Relaxed structures from a DFT study of interstitial O near the interface of amorphous SiO2 on amorphous InGaZnO4

They can include metastable forms and reference structures, such as a clean host or a free molecule. Learned potentials proposed many of the starting structures, and made any amorphous part.

A periodic cell (Ga20In20O151Si35Zn20), relaxed in HSE06:
246
Lattice="11 0 0 0 11 0 0 0 26.3236" pbc="T T T"
O 4.776 10.368 0.031
O 9.82 0.577 0.128
O 7.659 10.009 0.16
O 6.733 1.918 0.355
Zn 8.845 2.119 0.427
Zn 0.562 5.888 0.37
O 4.685 3.808 0.536
O 1.661 7.564 0.494
Ga 6.298 0.187 0.704
O 2.192 2.484 0.673
O 2.155 10.456 0.79
In 5.499 5.843 0.943
O 9.677 6.108 0.889
O 6.823 7.443 1.086
O 10.08 9.151 1.111
Ga 1.031 8.87 1.832
Zn 3.097 3.899 1.875
In 8.815 7.637 1.859
O 9.165 3.183 1.969
O 1.222 4.797 1.956
In 1.972 1.058 2.2
Ga 10.816 3.656 2.535
O 6.097 10.83 2.472
O 4.38 5.479 2.665
Zn 4.643 9.485 2.743
O 2.784 8.554 2.838
O 0.053 7.617 3.011
O 0.806 10.375 3.084
O 6.127 2.913 3.195
O 0.528 2.144 3.307
O 3.558 0.029 3.383
O 3.224 2.614 3.412
Zn 8.058 2.704 3.473
Zn 1.02 6.028 3.593
O 8.252 8.596 3.615
Ga 5.531 4.528 3.827
O 10.309 4.948 3.83
Zn 3.751 7.078 3.76
Zn 7.507 10.376 3.809
In 5.133 1.289 4.017
O 6.957 5.646 4.062
O 8.599 0.944 4.198
Ga 2.259 9.929 4.163
O 5.19 8.315 4.279
In 10.653 0.708 4.64
O 9.708 4.05 4.784
Zn 6.906 7.498 4.761
In 10.013 8.121 4.772
O 2.434 6.216 4.872
Ga 2.565 2.261 5.121
O 6.24 10.94 5.255
O 1.738 0.619 5.377
O 4.688 4.568 5.469
O 7.129 3.118 5.706
O 2.589 9.056 5.705
O 10.577 9.86 5.66
In 8.031 5.03 5.78
O 4.25 1.902 5.917
O 8.579 7.039 5.878
Zn 5.137 9.372 6.008
O 0.187 7.006 6.143
O 1.796 3.601 6.181
Ga 3.065 5.008 6.226
In 7.886 1.248 6.358
O 10.068 1.78 6.399
Zn 10.776 3.606 6.499
Ga 1.88 7.564 6.52
Ga 5.512 3.438 6.759
O 6.221 7.968 7.015
In 1.945 10.5 7.236
O 9.408 4.841 7.446
O 2.952 6.37 7.428
O 8.163 10.509 7.443
Zn 10.021 9.847 7.524
O 6.587 4.908 7.649
Ga 10.02 6.673 7.558
O 4.228 10.142 7.572
Ga 4.446 0.953 7.688
O 6.068 1.781 7.689
O 3.946 3.873 7.93
Ga 7.533 8.854 7.927
O 2.687 1.26 8.163
O 1.59 8.626 8.184
O 9.233 8.167 8.317
Zn 10.28 1.599 8.423
Zn 5.687 6.642 8.409
O 8.432 2.228 8.512
Ga 2.348 3.013 8.483
O 0.283 10.953 8.476
O 0.507 3.265 8.701
Ga 7.897 4.011 8.705
O 0.348 6.176 8.838
In 2.273 6.961 9.402
Ga 6.733 1.475 9.454
O 4.324 7.622 9.513
O 6.823 9.144 9.622
O 4.946 0.696 9.75
Ga 10.73 4.681 9.662
In 4.716 9.602 9.738
Zn 4.749 4.063 9.854
O 6.543 3.309 9.963
O 8.91 4.835 10.032
Zn 0.88 9.624 9.992
O 3.045 2.992 10.274
O 6.293 6.15 10.443
O 3.475 5.539 10.582
O 2.815 10.097 10.774
O 7.61 0.722 10.871
In 8.319 9.699 10.924
O 10.277 10.34 10.889
In 3.124 1.095 11.046
O 1.362 7.973 11.1
O 0.505 4.942 11.328
Ga 7.906 5.834 11.274
Ga 4.767 6.716 11.327
O 9.748 2.462 11.474
Zn 2.333 4.277 11.546
O 8.966 7.26 11.702
Ga 10.575 0.865 11.907
In 7.726 2.641 11.855
O 1.267 1.566 12.032
O 4.738 8.47 12.066
O 5.708 2.487 12.385
In 0.109 6.885 12.352
Zn 10.553 3.808 12.625
O 7.566 4.616 12.614
In 2.678 8.893 12.731
O 7.562 9.475 12.84
O 3.6 1.119 13.104
O 4.562 5.697 13.081
O 2.184 6.842 13.391
O 9.921 0.011 13.469
O 2.456 4.16 13.476
Ga 5.748 9.175 13.534
Si 5.112 1.522 13.57
Zn 8.507 7.894 13.555
O 5.922 0.117 13.688
O 10.223 5.469 13.652
O 10.401 8.353 13.728
Zn 7.9 0.179 13.813
O 1.365 10.098 13.777
In 5.938 4.212 13.924
Si 3.117 5.614 13.905
In 1.909 2.058 14.028
O 8.23 2.079 14.043
O 10.861 2.671 14.167
Si 10.838 9.84 14.183
O 6.661 7.746 14.418
O 4.088 9.193 14.523
O 5.111 2.524 14.809
Si 9.476 2.528 15.003
Si 9.765 5.433 15.199
O 8.661 6.62 15.43
O 6.356 5.296 15.547
O 3.435 5.636 15.489
O 9.109 4.006 15.569
Si 7.016 6.717 15.636
O 10.378 9.987 15.746
O 2.095 1.988 15.999
O 0.059 5.688 16.114
Si 4.072 9.67 16.084
O 9.742 1.519 16.232
O 5.394 10.574 16.29
O 2.763 10.495 16.506
O 7.906 10.762 16.471
Si 9.514 10.984 16.673
Si 3.609 5.119 17.017
Si 2.481 0.969 17.15
O 4.389 3.73 17.076
O 6.678 7.394 17.059
O 4.242 8.44 17.1
Si 6.52 0.178 17.249
O 6.316 1.774 17.398
O 2.11 4.976 17.63
Si 0.592 5.522 17.614
Si 4.963 2.512 17.936
Si 5.285 7.491 17.88
O 3.797 1.397 18.007
O 4.482 6.102 17.968
O 1.294 0.858 18.237
O 9.923 10.741 18.205
O 0.553 7.004 18.27
O 10.61 4.542 18.449
O 6.485 10.53 18.73
Si 10.935 0.684 19.054
O 10.122 2.063 19.25
O 5.753 8.077 19.325
O 5.349 3.071 19.411
O 2.591 8.124 19.572
Si 10.364 3.575 19.714
Si 1.152 7.394 19.701
Si 5.873 9.604 19.894
O 4.344 9.96 20.305
O 0.265 0.038 20.487
O 3.128 4.012 20.452
O 0.169 8.408 20.484
O 9.104 4.087 20.61
O 1.361 6.048 20.555
O 0.663 3.546 20.661
Si 4.709 3.835 20.66
O 5.282 5.342 20.843
Si 3.332 8.825 20.834
Si 1.781 4.597 21.087
O 6.715 9.789 21.248
Si 0.62 9.72 21.33
O 4.044 7.646 21.702
O 2.192 9.581 21.692
O 4.973 2.989 22.009
Si 5.018 6.401 22.032
Si 8.825 3.949 22.194
O 6.469 6.972 22.387
O 7.554 3.009 22.471
O 1.922 4.756 22.686
O 8.896 8.022 22.73
O 10.855 9.78 22.73
Si 6.778 10.369 22.772
O 6.1 0.832 22.903
O 10.171 3.416 22.909
O 8.54 5.401 22.89
Si 6.131 2.432 22.977
O 8.367 10.595 23.048
Si 7.869 6.857 23.134
O 4.382 5.564 23.292
Si 9.432 9.428 23.351
O 6.143 9.368 23.843
Si 2.948 5.061 23.88
O 5.819 2.942 24.486
Si 10.584 3.48 24.473
O 7.63 6.89 24.746
O 0.745 2.397 24.766
O 2.994 3.687 24.75
O 2.442 6.335 24.768
O 9.623 9.285 24.939
O 10.92 4.977 25.036
O 2.915 9.103 25.039
O 2.976 0.918 25.06
O 9.147 3.241 25.222
Si 2.249 2.365 25.377
In 8.743 5.294 25.62
In 6.316 8.439 25.614
Si 2.864 7.607 25.694
Si 3.194 10.498 25.86
Si 5.982 3.252 26.061
O 4.417 7.317 26.173
O 6.923 4.573 26.313
Si 9.345 10.094 26.317

A periodic cell (Ga20In20O151Si35Zn20, charge -1, net moment 1 μB), relaxed in HSE06:
246
Lattice="11 0 0 0 11 0 0 0 26.3236" pbc="T T T"
O 7.599 10.018 0.145
Si 9.272 10.03 0.132
O 4.66 10.331 0.122
O 6.72 1.892 0.368
O 1.587 7.431 0.534
O 9.789 0.473 0.617
Zn 8.87 2.219 0.614
O 4.638 3.753 0.567
Zn 0.482 5.699 0.614
Ga 6.217 0.182 0.727
O 2.207 2.371 0.652
O 1.908 10.412 0.697
O 10.876 2.851 0.967
In 5.415 5.79 0.962
O 9.569 5.95 1.049
O 6.729 7.419 1.102
O 9.95 8.944 1.123
In 0.779 0.952 1.579
Ga 0.969 8.671 1.926
Zn 2.945 3.697 1.977
In 8.668 7.498 1.963
O 8.967 3.217 2.284
O 1.178 4.797 2.258
O 6.109 10.826 2.486
O 4.355 5.509 2.693
Ga 10.736 3.608 2.773
O 2.691 8.561 2.827
Zn 4.614 9.503 2.761
O 10.955 7.483 3.095
O 0.631 10.28 3.055
O 6.045 2.89 3.191
O 3.583 0.018 3.393
O 0.55 2.046 3.42
Zn 7.847 2.466 3.59
O 3.39 2.884 3.648
Zn 3.657 7.076 3.712
O 8.183 8.556 3.68
Ga 5.481 4.52 3.812
O 6.997 5.627 3.942
Zn 0.83 5.904 3.913
Zn 7.416 10.316 3.865
In 5.011 1.315 4.028
Ga 2.213 10.066 4.078
O 5.148 8.28 4.245
O 8.593 0.818 4.296
O 10.365 4.538 4.458
In 10.659 0.677 4.726
Zn 6.833 7.41 4.848
In 9.987 8.206 4.798
O 2.442 6.214 4.958
Ga 2.534 2.276 5.115
In 8.421 4.949 5.335
O 6.185 10.983 5.275
O 1.751 0.625 5.41
O 4.814 4.685 5.524
O 7.308 3.166 5.637
O 2.57 9.114 5.629
O 8.637 6.958 5.838
O 10.568 9.876 5.758
Zn 5.061 9.413 5.911
O 4.24 1.95 5.981
O 0.237 7.046 6.113
O 1.855 3.613 6.271
Zn 10.87 3.689 6.282
Ga 3.153 4.998 6.271
In 7.91 1.235 6.396
O 10.11 1.9 6.351
Ga 1.963 7.582 6.452
Ga 5.618 3.51 6.752
O 6.212 7.98 6.878
In 1.995 10.512 7.232
O 9.441 4.789 7.276
O 3.179 6.476 7.403
Ga 10.02 6.628 7.47
O 4.247 10.166 7.545
O 8.146 10.48 7.481
O 6.125 1.838 7.646
Zn 10.019 9.834 7.626
Ga 4.489 0.99 7.656
O 6.518 4.906 7.731
O 3.967 3.951 7.938
Ga 7.513 8.788 7.894
Zn 5.328 6.616 8.034
O 1.635 8.629 8.158
O 2.743 1.264 8.258
O 9.222 8.109 8.268
Zn 10.383 1.685 8.352
O 8.488 2.223 8.457
Ga 2.419 3.043 8.511
O 0.318 10.982 8.452
Ga 7.948 4.035 8.592
O 0.398 6.142 8.742
O 0.586 3.248 8.808
Ga 6.82 1.469 9.415
In 2.281 6.996 9.38
O 4.377 7.632 9.489
O 6.844 9.076 9.599
O 5.043 0.688 9.702
Ga 10.777 4.692 9.65
In 4.757 9.611 9.687
Zn 4.913 4.194 9.845
O 8.942 4.894 9.92
O 6.661 3.276 9.957
Zn 0.94 9.667 9.976
O 3.191 3.049 10.295
O 3.408 5.625 10.586
O 6.212 5.949 10.562
O 2.864 10.118 10.746
O 10.302 10.325 10.848
O 7.674 0.693 10.852
In 8.348 9.658 10.873
In 3.187 1.124 10.979
O 1.366 8.007 11.089
Ga 7.904 5.79 11.235
O 0.511 4.971 11.328
Ga 4.754 6.735 11.315
O 9.782 2.483 11.447
Zn 2.358 4.293 11.523
O 8.955 7.234 11.672
Ga 10.598 0.872 11.839
In 7.757 2.641 11.808
O 1.301 1.55 11.976
O 4.735 8.47 12.074
In 0.125 6.893 12.339
O 5.75 2.484 12.374
Zn 10.555 3.829 12.621
O 7.665 4.591 12.628
In 2.687 8.905 12.711
O 7.558 9.459 12.786
O 3.628 1.125 13.065
O 4.549 5.685 13.093
O 9.943 0.019 13.409
O 2.183 6.854 13.393
O 2.432 4.167 13.465
Zn 8.498 7.879 13.514
Ga 5.753 9.182 13.526
Si 5.133 1.527 13.555
O 5.939 0.116 13.684
Zn 7.92 0.185 13.677
O 10.258 5.484 13.666
O 10.387 8.361 13.691
O 1.37 10.091 13.776
In 5.967 4.217 13.877
Si 3.104 5.613 13.903
In 1.924 2.053 13.972
O 8.244 2.059 14.017
O 10.873 2.66 14.146
Si 10.833 9.846 14.146
O 6.681 7.77 14.425
O 4.098 9.211 14.528
O 5.127 2.536 14.788
Si 9.484 2.512 14.975
Si 9.767 5.423 15.198
O 8.664 6.607 15.434
O 9.111 3.99 15.543
O 6.347 5.305 15.514
O 3.396 5.64 15.497
Si 7.02 6.718 15.627
O 10.345 9.986 15.704
O 2.138 1.991 15.946
O 0.043 5.662 16.145
Si 4.078 9.684 16.087
O 9.741 1.512 16.217
O 5.394 10.592 16.312
O 2.765 10.502 16.52
O 7.905 10.752 16.543
Si 9.512 10.978 16.663
Si 3.593 5.122 17.018
Si 2.494 0.995 17.123
O 4.393 3.744 17.071
O 6.672 7.38 17.058
O 4.243 8.449 17.102
Si 6.515 0.188 17.281
O 6.322 1.788 17.418
Si 0.578 5.498 17.64
O 2.102 4.966 17.653
Si 4.966 2.532 17.938
Si 5.28 7.491 17.875
O 3.799 1.418 18.002
O 4.465 6.109 17.969
O 1.293 0.938 18.201
O 9.974 10.726 18.182
O 0.524 6.982 18.295
O 10.609 4.512 18.486
O 6.443 10.554 18.771
Si 10.959 0.689 19.035
O 10.104 2.037 19.283
O 5.747 8.078 19.322
O 5.344 3.097 19.415
O 2.564 8.073 19.612
Si 1.111 7.369 19.732
Si 10.364 3.545 19.754
Si 5.839 9.598 19.912
O 4.302 9.932 20.316
O 0.338 0.023 20.446
O 3.139 4.074 20.445
O 0.136 8.399 20.503
O 1.281 6.021 20.589
O 0.681 3.495 20.68
Si 4.715 3.859 20.671
O 9.121 4.068 20.664
O 5.327 5.348 20.881
Si 3.312 8.786 20.864
Si 1.77 4.581 21.101
Si 0.611 9.716 21.331
O 6.664 9.759 21.281
O 4.056 7.627 21.727
O 2.17 9.528 21.731
O 4.949 2.994 22.012
Si 5.037 6.393 22.079
Si 8.819 3.955 22.25
O 7.521 3.04 22.506
O 6.475 6.982 22.471
O 1.919 4.727 22.692
O 10.815 9.847 22.706
Si 6.73 10.368 22.797
O 6.058 0.835 22.882
O 8.552 5.426 22.914
O 8.903 8.062 22.861
Si 6.1 2.435 22.994
O 10.145 3.412 22.985
O 8.318 10.622 23.051
Si 7.883 6.872 23.215
O 4.379 5.542 23.314
Si 9.422 9.511 23.398
Si 2.939 5.032 23.89
O 6.106 9.388 23.894
O 5.769 2.905 24.506
Si 10.536 3.412 24.57
O 0.741 2.339 24.739
O 2.993 3.644 24.735
O 2.399 6.294 24.756
O 7.644 6.886 24.824
O 2.94 0.854 25.027
O 9.693 9.535 24.979
O 2.85 9.037 25.088
O 9.062 3.128 25.244
O 10.852 4.911 25.152
Si 2.253 2.322 25.355
In 8.716 5.236 25.684
Si 2.784 7.536 25.73
In 6.228 8.411 25.65
Si 3.083 10.459 25.894
Si 5.938 3.216 26.088
O 4.351 7.261 26.18
O 6.868 4.55 26.312

A periodic cell (Ga20In20O151Si35Zn20, charge -1, net moment 1 μB), relaxed in HSE06:
246
Lattice="11 0 0 0 11 0 0 0 26.3236" pbc="T T T"
O 4.725 10.309 0.045
O 6.975 4.551 0.086
O 7.568 9.942 0.162
O 6.626 1.903 0.436
O 4.69 3.897 0.495
O 1.588 7.513 0.535
Zn 9.315 2.159 0.63
O 2.434 2.503 0.627
Zn 0.49 5.813 0.603
Ga 6.251 0.176 0.71
O 2.09 10.437 0.791
In 5.489 5.832 0.967
O 9.591 6.099 0.991
O 6.757 7.453 1.102
O 9.99 9.178 1.145
O 0.258 2.266 1.365
Zn 3.075 3.932 1.918
In 8.714 7.663 1.896
Ga 0.959 8.835 1.881
In 1.866 1.076 2.161
O 1.152 4.804 2.218
O 9.14 3.132 2.29
O 6.027 10.805 2.482
O 4.347 5.459 2.69
Zn 4.564 9.437 2.721
Ga 10.859 3.54 2.861
O 2.657 8.523 2.876
O 10.938 7.588 3.067
O 0.721 10.394 3.122
O 6.006 2.88 3.216
O 3.171 2.559 3.345
O 3.46 10.972 3.319
Zn 7.837 2.451 3.443
Zn 3.627 7.03 3.748
O 8.159 8.595 3.671
Ga 5.546 4.542 3.822
O 0.681 2.224 3.93
O 7.016 5.635 3.918
Zn 0.78 5.971 3.854
Zn 7.346 10.326 3.889
In 4.962 1.261 3.971
O 5.129 8.239 4.23
Ga 2.198 9.932 4.211
O 8.55 0.832 4.282
O 10.359 4.599 4.461
In 10.621 0.622 4.751
Zn 6.825 7.417 4.832
In 9.93 8.187 4.801
O 2.391 6.154 4.941
Ga 2.357 2.24 5.027
In 8.43 4.959 5.33
O 6.077 10.95 5.274
O 1.783 0.486 5.464
O 4.758 4.645 5.48
O 7.267 3.214 5.656
O 2.668 8.994 5.71
O 4.128 1.952 5.811
O 8.568 6.971 5.832
O 10.614 9.819 5.757
Zn 4.994 9.312 5.95
O 0.169 7.03 6.114
Zn 10.848 3.661 6.238
O 1.841 3.565 6.309
Ga 3.119 4.977 6.288
In 7.882 1.294 6.389
O 10.058 1.877 6.372
Ga 1.883 7.526 6.497
Ga 5.634 3.594 6.767
O 6.194 7.97 6.941
O 9.422 4.79 7.278
In 1.982 10.475 7.301
Ga 4.422 1.015 7.419
O 8.182 10.494 7.362
O 2.968 6.381 7.455
Ga 9.993 6.623 7.51
O 6.031 1.859 7.623
Zn 10.037 9.823 7.619
O 4.249 10.192 7.561
O 6.556 4.954 7.734
Ga 7.511 8.859 7.85
O 3.972 3.905 7.896
O 2.754 1.258 8.204
O 1.564 8.623 8.19
O 9.191 8.126 8.261
Zn 10.316 1.679 8.369
Ga 2.357 3.018 8.417
Zn 5.68 6.665 8.396
O 8.407 2.226 8.457
O 0.285 10.995 8.482
Ga 7.949 4.043 8.591
O 0.534 3.237 8.787
O 0.339 6.166 8.796
Ga 6.689 1.516 9.438
In 2.274 6.977 9.398
O 4.335 7.674 9.501
O 6.832 9.17 9.552
Ga 10.771 4.676 9.666
In 4.726 9.66 9.685
O 5.003 0.709 9.832
Zn 4.778 4.1 9.8
O 6.575 3.338 9.945
O 8.934 4.868 9.938
Zn 0.904 9.657 10.01
O 3.08 3.039 10.237
O 6.309 6.201 10.443
O 3.492 5.583 10.573
O 7.656 0.767 10.827
O 2.812 10.129 10.753
In 8.312 9.747 10.854
O 10.283 10.35 10.879
In 3.162 1.134 10.987
O 1.374 7.99 11.099
Ga 7.934 5.846 11.214
O 0.527 4.975 11.332
Ga 4.78 6.757 11.312
O 9.78 2.505 11.458
Zn 2.363 4.293 11.518
O 9.003 7.254 11.678
In 7.751 2.689 11.791
Ga 10.595 0.895 11.869
O 1.292 1.578 12.011
O 4.739 8.494 12.072
O 5.75 2.517 12.385
In 0.123 6.901 12.352
Zn 10.585 3.832 12.631
O 7.604 4.647 12.578
In 2.689 8.92 12.709
O 7.556 9.497 12.767
O 3.625 1.147 13.071
O 4.574 5.718 13.075
O 9.938 0.041 13.438
O 2.195 6.863 13.392
O 2.466 4.176 13.457
Zn 8.507 7.925 13.495
Ga 5.756 9.208 13.519
Si 5.131 1.55 13.555
O 5.941 0.142 13.687
Zn 7.918 0.216 13.701
O 10.249 5.487 13.664
O 10.396 8.379 13.71
O 1.373 10.111 13.771
In 5.966 4.233 13.887
Si 3.127 5.629 13.893
In 1.932 2.066 14.003
O 8.246 2.1 14.008
O 10.879 2.683 14.167
Si 10.84 9.864 14.161
O 6.704 7.804 14.417
O 4.097 9.223 14.515
O 5.114 2.555 14.792
Si 9.482 2.538 14.982
Si 9.769 5.441 15.202
O 8.678 6.633 15.443
O 6.359 5.338 15.505
O 3.428 5.642 15.483
O 9.102 4.013 15.55
Si 7.036 6.749 15.622
O 10.373 10.01 15.722
O 2.091 1.986 15.984
O 0.057 5.663 16.136
Si 4.074 9.689 16.076
O 9.729 1.534 16.221
O 5.392 10.595 16.295
O 2.762 10.504 16.511
O 7.906 10.761 16.499
Si 9.512 10.997 16.661
Si 3.612 5.13 17.01
Si 2.479 0.981 17.146
O 4.404 3.748 17.075
O 6.68 7.409 17.051
O 4.242 8.452 17.084
Si 6.52 0.193 17.254
O 6.322 1.791 17.39
O 2.119 4.973 17.637
Si 0.594 5.502 17.632
Si 4.97 2.525 17.931
Si 5.285 7.507 17.867
O 3.798 1.416 17.997
O 4.48 6.12 17.957
O 9.942 10.742 18.187
O 1.303 0.877 18.251
O 0.538 6.988 18.279
O 10.627 4.516 18.481
O 6.463 10.56 18.742
Si 10.943 0.67 19.062
O 10.127 2.044 19.288
O 5.743 8.101 19.312
O 5.359 3.066 19.412
O 2.569 8.142 19.563
Si 1.153 7.37 19.706
Si 10.38 3.555 19.753
Si 5.849 9.625 19.895
O 4.315 9.975 20.295
O 3.146 3.934 20.514
O 1.415 6.007 20.513
O 0.162 8.349 20.523
O 0.254 10.984 20.481
O 0.681 3.517 20.694
Si 4.738 3.818 20.678
O 9.142 4.076 20.67
O 5.258 5.348 20.81
Si 3.314 8.833 20.829
Si 1.803 4.569 21.109
O 6.68 9.806 21.254
Si 0.596 9.68 21.353
O 4.044 7.654 21.675
O 2.173 9.563 21.708
O 5.072 3 22.023
Si 5.013 6.407 22.005
Si 8.864 3.921 22.257
O 6.472 6.959 22.348
O 7.644 2.91 22.502
O 1.913 4.797 22.696
O 8.887 7.951 22.72
O 10.821 9.739 22.747
Si 6.744 10.342 22.798
O 8.489 5.351 22.946
O 6.097 0.816 22.964
Si 6.194 2.417 23.023
O 10.216 3.463 23.001
O 8.338 10.519 23.077
Si 7.834 6.82 23.157
O 4.388 5.581 23.268
Si 9.402 9.351 23.368
O 6.076 9.322 23.826
Si 2.972 5.053 23.877
O 5.905 2.981 24.509
Si 10.626 3.515 24.573
O 3.086 3.629 24.645
O 0.805 2.438 24.803
O 2.46 6.285 24.805
O 7.562 6.866 24.76
O 2.957 0.857 25.026
O 9.555 9.137 24.953
O 10.944 5.013 25.148
O 2.844 9.052 25.066
Si 2.331 2.353 25.342
O 9.213 3.243 25.349
In 6.211 8.431 25.628
In 8.738 5.305 25.664
Si 2.8 7.564 25.745
Si 3.139 10.456 25.871
Si 6.011 3.255 26.108
O 9.646 0.521 26.191
O 4.354 7.315 26.244
Si 9.245 10.028 26.278

A periodic cell (Ga20In20O151Si35Zn20, charge -2), relaxed in HSE06:
246
Lattice="11 0 0 0 11 0 0 0 26.3236" pbc="T T T"
Si 9.015 10.079 0.144
O 5.878 1.757 0.288
O 4.463 4.092 0.274
O 6.881 4.311 0.331
O 4.406 9.944 0.274
O 2.586 2.316 0.534
O 1.492 7.364 0.548
Zn 0.348 5.749 0.712
O 1.762 10.237 0.708
O 8.681 0.551 0.778
Ga 6.769 0.349 0.868
Zn 9.509 2.259 0.922
In 5.445 5.813 0.967
O 9.456 6.11 1.069
O 6.542 7.522 1.181
O 9.795 9.123 1.167
O 0.177 2.055 1.771
Zn 2.997 3.881 1.808
Ga 0.966 8.779 1.893
In 1.867 0.991 2.016
In 8.503 7.633 1.965
O 1.144 4.756 2.233
Zn 4.591 9.443 2.375
O 9.071 3.395 2.466
O 6.162 10.871 2.503
O 4.343 5.417 2.692
O 2.644 8.499 2.829
Ga 10.87 3.498 2.967
O 10.947 7.598 3.065
O 3.483 10.943 3.075
O 6.034 2.94 3.177
O 0.731 10.391 3.172
O 3.089 2.524 3.261
Zn 7.867 2.54 3.612
In 4.91 1.308 3.745
Zn 3.663 7.041 3.68
O 8.145 8.663 3.749
Ga 5.601 4.599 3.816
O 7.079 5.705 3.912
Zn 0.819 5.997 3.854
O 5.155 8.27 4.068
Ga 2.296 9.944 4.136
Zn 7.265 10.38 4.082
O 0.628 2.453 4.333
O 8.536 0.853 4.41
O 10.401 4.737 4.521
In 10.685 0.636 4.724
Zn 6.818 7.449 4.84
In 9.976 8.249 4.797
O 2.44 6.189 4.928
Ga 2.424 2.304 5.016
O 5.735 10.969 5.297
O 2.007 0.493 5.385
In 8.487 5.037 5.352
O 4.874 4.795 5.494
O 7.348 3.252 5.649
O 4.298 2.175 5.653
O 2.753 8.999 5.656
O 10.747 9.855 5.767
O 8.631 7.043 5.888
Zn 4.871 9.156 5.856
Zn 10.961 3.611 6.102
O 0.222 7.1 6.121
Ga 3.21 5.041 6.273
O 1.975 3.612 6.37
In 8.07 1.406 6.513
O 10.174 1.838 6.453
Ga 1.939 7.563 6.478
Ga 5.659 3.588 6.733
Ga 4.67 0.843 6.922
O 6.211 7.927 6.862
O 8.221 10.439 7.167
O 9.483 4.812 7.301
In 2.075 10.524 7.274
O 3.057 6.445 7.436
Ga 10.045 6.659 7.5
O 4.337 10.123 7.535
O 6.113 1.789 7.607
Zn 10.094 9.879 7.601
O 6.632 4.944 7.718
Ga 7.558 8.829 7.743
O 4.095 3.973 7.893
O 3.029 1.267 7.956
O 1.661 8.661 8.173
Ga 2.517 2.966 8.326
Zn 5.7 6.633 8.342
O 9.25 8.174 8.277
Zn 10.449 1.732 8.432
O 0.386 0.02 8.481
O 8.51 2.248 8.493
Ga 8.032 4.057 8.566
O 0.691 3.225 8.823
O 0.397 6.192 8.79
In 2.334 6.983 9.376
O 6.875 9.187 9.437
Ga 6.64 1.492 9.457
O 4.404 7.662 9.503
Ga 10.856 4.67 9.619
In 4.757 9.664 9.609
Zn 4.84 4.106 9.782
O 6.621 3.319 9.93
O 5.08 0.638 10.04
O 9.011 4.831 9.954
Zn 0.971 9.649 9.972
O 3.169 2.986 10.196
O 6.362 6.18 10.436
O 3.535 5.57 10.559
In 8.359 9.723 10.741
O 7.737 0.762 10.782
O 2.841 10.117 10.751
O 10.332 10.326 10.837
In 3.248 1.113 11.028
O 1.417 7.975 11.081
Ga 7.991 5.829 11.191
O 0.581 4.955 11.314
Ga 4.829 6.746 11.29
O 9.851 2.477 11.442
Zn 2.408 4.243 11.457
O 9.062 7.236 11.641
In 7.815 2.697 11.728
Ga 10.659 0.864 11.833
O 1.355 1.547 12.017
O 4.763 8.456 12.092
In 0.168 6.872 12.322
O 5.822 2.501 12.39
Zn 10.64 3.813 12.611
O 7.666 4.636 12.563
In 2.719 8.9 12.682
O 7.569 9.474 12.651
O 3.688 1.151 13.116
O 4.621 5.693 13.063
O 9.989 0.012 13.396
O 2.51 4.154 13.417
O 2.232 6.841 13.368
Zn 8.539 7.942 13.425
Zn 7.969 0.21 13.514
Ga 5.79 9.206 13.498
Si 5.208 1.543 13.57
O 6.006 0.124 13.687
O 10.281 5.467 13.651
O 10.423 8.348 13.685
O 1.407 10.065 13.79
In 6.035 4.227 13.87
Si 3.166 5.607 13.859
In 1.976 2.071 13.999
O 8.296 2.068 13.95
Si 10.865 9.832 14.141
O 10.919 2.668 14.164
O 6.792 7.851 14.419
O 4.138 9.235 14.52
O 5.222 2.548 14.807
Si 9.507 2.505 14.947
Si 9.79 5.407 15.184
O 9.107 3.979 15.512
O 6.372 5.378 15.474
O 3.436 5.634 15.459
O 8.72 6.605 15.468
Si 7.084 6.77 15.616
O 10.341 9.975 15.688
O 2.148 2.021 15.981
O 0.079 5.594 16.127
Si 4.103 9.715 16.073
O 9.729 1.497 16.192
O 5.407 10.636 16.302
O 2.791 10.533 16.519
O 7.914 10.732 16.617
Si 9.518 10.966 16.656
O 4.434 3.762 17.044
Si 3.635 5.14 16.986
O 6.703 7.428 17.044
Si 2.521 1.016 17.147
O 4.263 8.482 17.093
Si 6.517 0.206 17.3
O 6.358 1.812 17.424
O 2.15 4.986 17.636
Si 0.607 5.452 17.626
Si 5.003 2.563 17.93
O 4.506 6.132 17.932
Si 5.306 7.523 17.858
O 3.832 1.453 18.013
O 1.337 0.936 18.245
O 10.029 10.701 18.157
O 0.486 6.932 18.286
O 10.679 4.428 18.473
O 6.36 10.594 18.791
Si 10.986 0.652 19.044
O 10.112 1.987 19.305
O 5.739 8.105 19.316
O 5.383 3.158 19.392
O 2.505 8.007 19.637
Si 1.05 7.307 19.736
Si 10.424 3.491 19.763
Si 5.754 9.624 19.92
O 4.197 9.9 20.299
O 3.181 4.121 20.441
O 0.327 10.951 20.448
O 0.062 8.327 20.507
O 1.206 5.945 20.572
O 0.754 3.393 20.669
Si 4.759 3.902 20.66
O 9.231 4.069 20.697
O 5.371 5.386 20.893
Si 3.247 8.737 20.883
Si 1.783 4.54 21.096
Si 0.532 9.64 21.347
O 6.548 9.829 21.296
O 4.043 7.609 21.735
O 2.086 9.433 21.766
O 5.003 3.016 21.981
Si 5.037 6.393 22.116
Si 8.859 3.959 22.27
O 7.586 2.99 22.433
O 6.456 6.992 22.559
O 1.894 4.701 22.681
O 10.686 9.788 22.686
Si 6.59 10.38 22.838
O 8.543 5.427 22.887
O 6.016 0.891 22.985
Si 6.147 2.491 22.992
O 10.13 3.402 23.097
O 8.185 10.564 23.096
O 4.341 5.509 23.304
O 8.84 8.027 23.255
Si 7.813 6.785 23.394
Si 9.344 9.548 23.513
Si 2.956 4.859 23.877
O 5.872 9.389 23.854
O 5.936 3.16 24.446
O 3.063 3.343 24.467
Si 10.542 3.38 24.672
O 0.738 2.31 24.887
O 2.35 5.998 24.867
O 2.802 0.575 24.992
O 7.444 6.608 24.954
O 2.649 8.815 25.002
O 9.734 9.906 25.042
Si 2.315 2.132 25.293
O 10.78 4.872 25.289
O 9.168 2.992 25.479
Si 2.659 7.344 25.726
In 5.83 8.509 25.688
In 8.615 5.079 25.878
Si 2.931 10.187 25.881
Si 5.761 3.249 26.065
O 4.224 7.156 26.175
O 7.389 9.772 26.309
